Relaxed surfaces of Mo4Cr3 (I4/mmm)

Miller indices refer to the conventional cell with roughly a = 3.0 Å, c = 21.3 Å. A slab's termination, or an adsorbate's site, needn't be the most stable one. Unless it was free, the lattice is the bulk crystal's, which may come from another functional.

A (114) slab (36 Cr and 48 Mo atoms), relaxed in r2SCAN:
84
Lattice="4.3505 0 0 0 23.0452 0 0 0 26.3623" pbc="T T F"
Mo 0 6.219 7.487
Mo 2.175 17.741 7.487
Mo 0 1.143 7.737
Mo 2.175 12.666 7.737
Cr 2.175 7.484 8.08
Cr 0 19.006 8.08
Cr 2.175 2.382 8.326
Cr 0 13.904 8.326
Cr 0 8.878 8.544
Cr 2.175 20.401 8.544
Mo 0 3.935 8.688
Mo 2.175 15.458 8.688
Mo 2.175 10.394 8.959
Mo 0 21.917 8.959
Mo 2.175 5.261 9.28
Mo 0 16.783 9.28
Mo 2.175 0.201 9.555
Mo 0 11.724 9.555
Cr 0 6.696 9.885
Cr 2.175 18.219 9.885
Cr 0 1.632 10.119
Cr 2.175 13.154 10.119
Cr 2.175 8.065 10.5
Cr 0 19.587 10.5
Mo 2.175 3.035 10.744
Mo 0 14.558 10.744
Mo 0 9.497 11.018
Mo 2.175 21.019 11.018
Mo 0 4.472 11.291
Mo 2.175 15.994 11.291
Mo 2.175 10.934 11.56
Mo 0 22.457 11.56
Cr 2.175 5.885 11.891
Cr 0 17.408 11.891
Cr 2.175 0.815 12.173
Cr 0 12.338 12.173
Cr 0 7.262 12.476
Cr 2.175 18.785 12.476
Mo 0 2.214 12.758
Mo 2.175 13.736 12.758
Mo 2.175 8.688 13.042
Mo 0 20.21 13.042
Mo 2.175 3.656 13.32
Mo 0 15.179 13.32
Mo 0 10.13 13.605
Mo 2.175 21.653 13.605
Cr 0 5.082 13.887
Cr 2.175 16.604 13.887
Cr 0 0.006 14.189
Cr 2.175 11.529 14.189
Cr 2.175 6.458 14.471
Cr 0 17.981 14.471
Mo 2.175 1.409 14.802
Mo 0 12.932 14.802
Mo 0 7.872 15.071
Mo 2.175 19.395 15.071
Mo 0 2.847 15.344
Mo 2.175 14.37 15.344
Mo 2.175 9.309 15.619
Mo 0 20.831 15.619
Cr 2.175 4.279 15.862
Cr 0 15.802 15.862
Cr 0 10.712 16.244
Cr 2.175 22.235 16.244
Cr 0 5.648 16.477
Cr 2.175 17.17 16.477
Mo 0 0.62 16.807
Mo 2.175 12.143 16.807
Mo 2.175 7.083 17.082
Mo 0 18.606 17.082
Mo 2.175 1.95 17.403
Mo 0 13.472 17.403
Mo 0 8.408 17.674
Mo 2.175 19.931 17.674
Cr 0 3.466 17.819
Cr 2.175 14.988 17.819
Cr 2.175 9.962 18.036
Cr 0 21.485 18.036
Cr 2.175 4.86 18.282
Cr 0 16.383 18.282
Mo 0 11.201 18.625
Mo 2.175 22.723 18.625
Mo 0 6.125 18.875
Mo 2.175 17.648 18.875

A (116) slab (36 Cr and 48 Mo atoms), relaxed in r2SCAN:
84
Lattice="4.3505 0 0 0 25.0143 0 0 0 25.4446" pbc="T T F"
Mo 0 2.144 7.49
Mo 0 14.651 7.49
Cr 2.175 10.615 7.679
Cr 2.175 23.122 7.679
Mo 0 7.342 8.049
Mo 0 19.849 8.049
Cr 2.175 3.298 8.234
Cr 2.175 15.805 8.234
Mo 0 12.211 8.361
Mo 0 24.718 8.361
Mo 0 4.795 8.83
Mo 0 17.302 8.83
Cr 2.175 8.369 8.863
Cr 2.175 20.876 8.863
Mo 2.175 0.922 9.101
Mo 2.175 13.43 9.101
Cr 0 9.726 9.47
Cr 0 22.233 9.47
Mo 2.175 5.985 9.629
Mo 2.175 18.493 9.629
Cr 0 2.272 9.884
Cr 0 14.779 9.884
Mo 2.175 11.007 10.214
Mo 2.175 23.514 10.214
Cr 0 7.324 10.481
Cr 0 19.831 10.481
Mo 2.175 3.551 10.721
Mo 2.175 16.058 10.721
Mo 0 12.356 10.967
Mo 0 24.863 10.967
Cr 2.175 8.562 11.321
Cr 2.175 21.069 11.321
Mo 0 4.892 11.477
Mo 0 17.399 11.477
Cr 2.175 1.134 11.785
Cr 2.175 13.641 11.785
Mo 0 9.885 12.081
Mo 0 22.392 12.081
Cr 2.175 6.192 12.316
Cr 2.175 18.699 12.316
Mo 0 2.422 12.586
Mo 0 14.929 12.586
Mo 2.175 11.22 12.858
Mo 2.175 23.727 12.858
Cr 0 7.45 13.128
Cr 0 19.957 13.128
Mo 2.175 3.757 13.364
Mo 2.175 16.264 13.364
Cr 0 0.001 13.66
Cr 0 12.508 13.66
Mo 2.175 8.75 13.968
Mo 2.175 21.257 13.968
Cr 0 5.08 14.123
Cr 0 17.587 14.123
Mo 2.175 1.286 14.478
Mo 2.175 13.794 14.478
Mo 0 10.091 14.723
Mo 0 22.598 14.723
Cr 2.175 6.318 14.964
Cr 2.175 18.825 14.964
Mo 0 2.635 15.231
Mo 0 15.142 15.231
Cr 2.175 11.37 15.56
Cr 2.175 23.877 15.56
Mo 0 7.657 15.816
Mo 0 20.164 15.816
Cr 2.175 3.916 15.975
Cr 2.175 16.423 15.975
Mo 0 0.212 16.343
Mo 0 12.72 16.343
Cr 0 5.273 16.582
Mo 2.175 8.847 16.615
Cr 0 17.78 16.582
Mo 2.175 21.354 16.615
Mo 2.175 1.431 17.083
Mo 2.175 13.938 17.083
Cr 0 10.344 17.211
Cr 0 22.851 17.211
Mo 2.175 6.301 17.395
Mo 2.175 18.808 17.395
Cr 0 3.028 17.765
Cr 0 15.535 17.765
Mo 2.175 11.498 17.955
Mo 2.175 24.005 17.955

A (118) slab (42 Cr and 56 Mo atoms), relaxed in r2SCAN:
98
Lattice="4.3505 0 0 0 27.5354 0 0 0 26.3804" pbc="T T F"
Cr 0 6.84 7.389
Cr 2.175 0.32 7.85
Mo 2.175 10.789 7.795
Mo 0 24.547 7.815
Cr 0 14.122 7.868
Mo 0 4.294 8.123
Mo 2.175 18.159 8.223
Mo 2.175 8.176 8.276
Mo 0 21.923 8.335
Mo 0 1.787 8.748
Cr 0 11.72 8.726
Mo 2.175 15.609 8.748
Cr 2.175 25.459 8.739
Cr 2.175 5.443 9.003
Cr 0 19.22 9.115
Mo 0 9.264 9.202
Mo 2.175 22.993 9.212
Cr 2.175 12.975 9.518
Cr 0 26.739 9.506
Mo 2.175 2.938 9.608
Mo 0 16.727 9.641
Mo 0 6.704 9.932
Mo 2.175 20.467 9.899
Cr 2.175 10.465 10.21
Cr 0 24.215 10.216
Mo 2.175 0.376 10.417
Mo 0 14.164 10.424
Cr 0 4.154 10.595
Cr 2.175 17.927 10.624
Mo 2.175 7.905 10.861
Mo 0 21.676 10.864
Cr 0 11.582 11.202
Cr 2.175 25.336 11.188
Mo 0 1.609 11.34
Mo 2.175 15.39 11.349
Mo 2.175 5.298 11.604
Mo 0 19.079 11.622
Cr 0 9.086 11.885
Cr 2.175 22.842 11.871
Mo 2.175 12.797 12.126
Mo 0 26.55 12.107
Cr 2.175 2.765 12.323
Cr 0 16.54 12.347
Mo 0 6.519 12.57
Mo 2.175 20.299 12.578
Cr 2.175 10.223 12.841
Cr 0 23.984 12.84
Mo 2.175 0.222 13.067
Mo 0 14.004 13.08
Mo 0 3.929 13.301
Mo 2.175 17.711 13.312
Cr 2.175 7.71 13.539
Cr 0 21.484 13.539
Mo 0 11.414 13.81
Mo 2.175 25.169 13.801
Cr 0 1.393 14.033
Cr 2.175 15.168 14.057
Mo 2.175 5.135 14.254
Mo 0 18.919 14.273
Cr 0 8.847 14.495
Cr 2.175 22.627 14.508
Mo 2.175 12.635 14.776
Mo 0 26.39 14.758
Mo 2.175 2.543 15.031
Mo 0 16.324 15.04
Cr 0 6.351 15.179
Cr 2.175 20.132 15.192
Mo 2.175 10.028 15.519
Mo 0 23.792 15.516
Cr 2.175 0.006 15.756
Cr 0 13.779 15.785
Mo 0 3.769 15.957
Mo 2.175 17.557 15.963
Cr 2.175 7.468 16.17
Cr 0 21.254 16.164
Mo 0 11.229 16.448
Mo 2.175 25.001 16.481
Mo 0 1.206 16.739
Mo 2.175 14.995 16.772
Cr 2.175 4.957 16.862
Cr 0 18.73 16.874
Mo 0 8.669 17.178
Mo 2.175 22.476 17.167
Cr 0 26.249 17.265
Cr 2.175 12.49 17.377
Mo 2.175 2.324 17.632
Mo 0 16.147 17.632
Cr 2.175 20.009 17.641
Cr 0 6.213 17.654
Mo 0 23.545 18.045
Mo 2.175 9.757 18.104
Mo 2.175 27.309 18.157
Mo 0 13.639 18.257
Cr 0 3.811 18.512
Cr 2.175 17.614 18.53
Mo 2.175 7.144 18.585
Mo 0 20.921 18.565
Cr 0 11.093 18.991

A (102) slab (24 Cr and 32 Mo atoms), relaxed in r2SCAN:
56
Lattice="3.0763 0 0 0 22.2087 0 0 0 26.181" pbc="T T F"
Mo 1.538 14.265 7.422
Mo 0 9.618 7.662
Cr 1.538 4.946 7.918
Cr 0 22.151 7.973
Cr 1.538 17.194 8.156
Mo 0 12.548 8.35
Mo 1.538 7.886 8.503
Mo 0 2.962 8.775
Mo 1.538 20.227 8.922
Cr 0 15.415 9.218
Cr 1.538 10.662 9.513
Mo 1.538 1.074 9.75
Cr 0 5.882 9.7
Mo 0 18.413 9.925
Mo 1.538 13.574 10.303
Mo 0 8.793 10.507
Cr 1.538 3.973 10.658
Cr 0 21.344 10.792
Cr 1.538 16.493 11.074
Mo 0 11.693 11.373
Mo 1.538 6.889 11.55
Mo 0 2.1 11.689
Mo 1.538 19.474 11.859
Cr 0 14.647 12.177
Cr 1.538 9.816 12.448
Cr 0 4.984 12.592
Mo 1.538 0.18 12.716
Mo 0 17.561 12.917
Mo 1.538 12.77 13.264
Mo 0 7.942 13.464
Cr 1.538 3.138 13.589
Cr 0 20.515 13.733
Cr 1.538 15.684 14.004
Mo 0 10.857 14.322
Mo 1.538 6.022 14.491
Mo 0 1.234 14.631
Mo 1.538 18.638 14.808
Cr 0 13.838 15.107
Cr 1.538 8.987 15.389
Cr 0 4.15 15.523
Mo 1.538 21.538 15.674
Mo 0 16.757 15.878
Mo 1.538 11.918 16.256
Mo 0 7.049 16.431
Cr 1.538 2.241 16.48
Cr 0 19.669 16.668
Cr 1.538 14.916 16.963
Mo 0 10.104 17.259
Mo 1.538 5.161 17.406
Mo 0 0.237 17.677
Mo 1.538 17.783 17.831
Cr 0 13.137 18.025
Cr 1.538 8.18 18.207
Cr 0 3.177 18.263
Mo 1.538 20.714 18.519
Mo 0 16.066 18.758

A (100) slab (24 Cr and 32 Mo atoms), relaxed in r2SCAN:
56
Lattice="3.0763 0 0 0 21.3395 0 0 0 25.3469" pbc="T T F"
Cr 1.538 10.67 7.22
Cr 1.538 4.601 7.357
Mo 1.538 7.576 7.374
Mo 1.538 13.764 7.374
Cr 1.538 16.738 7.357
Mo 1.538 1.44 7.472
Mo 1.538 19.899 7.472
Mo 0 9.085 8.706
Mo 0 12.254 8.706
Mo 0 2.99 8.789
Cr 0 6.078 8.825
Cr 0 15.261 8.825
Mo 0 18.349 8.789
Cr 0 0 8.908
Cr 1.538 10.67 10.304
Mo 1.538 1.505 10.435
Cr 1.538 4.567 10.383
Mo 1.538 7.59 10.365
Mo 1.538 13.75 10.365
Cr 1.538 16.772 10.383
Mo 1.538 19.834 10.435
Mo 0 9.145 11.845
Mo 0 12.194 11.845
Mo 0 3.065 11.923
Cr 0 6.074 11.898
Cr 0 15.266 11.898
Mo 0 18.274 11.923
Cr 0 0 11.975
Cr 1.538 4.596 13.448
Mo 1.538 7.604 13.424
Cr 1.538 10.67 13.372
Mo 1.538 13.735 13.424
Cr 1.538 16.744 13.448
Mo 1.538 1.524 13.503
Mo 1.538 19.815 13.503
Mo 0 9.164 14.912
Mo 0 12.175 14.912
Cr 0 0 15.043
Mo 0 3.08 14.982
Cr 0 6.103 14.964
Cr 0 15.237 14.964
Mo 0 18.26 14.982
Cr 1.538 10.67 16.439
Cr 1.538 4.591 16.522
Cr 1.538 16.749 16.522
Mo 1.538 1.585 16.641
Mo 1.538 7.679 16.558
Mo 1.538 13.66 16.558
Mo 1.538 19.755 16.641
Mo 0 9.229 17.875
Mo 0 12.11 17.875
Mo 0 3.094 17.973
Cr 0 6.068 17.99
Cr 0 15.271 17.99
Mo 0 18.246 17.973
Cr 0 0 18.127
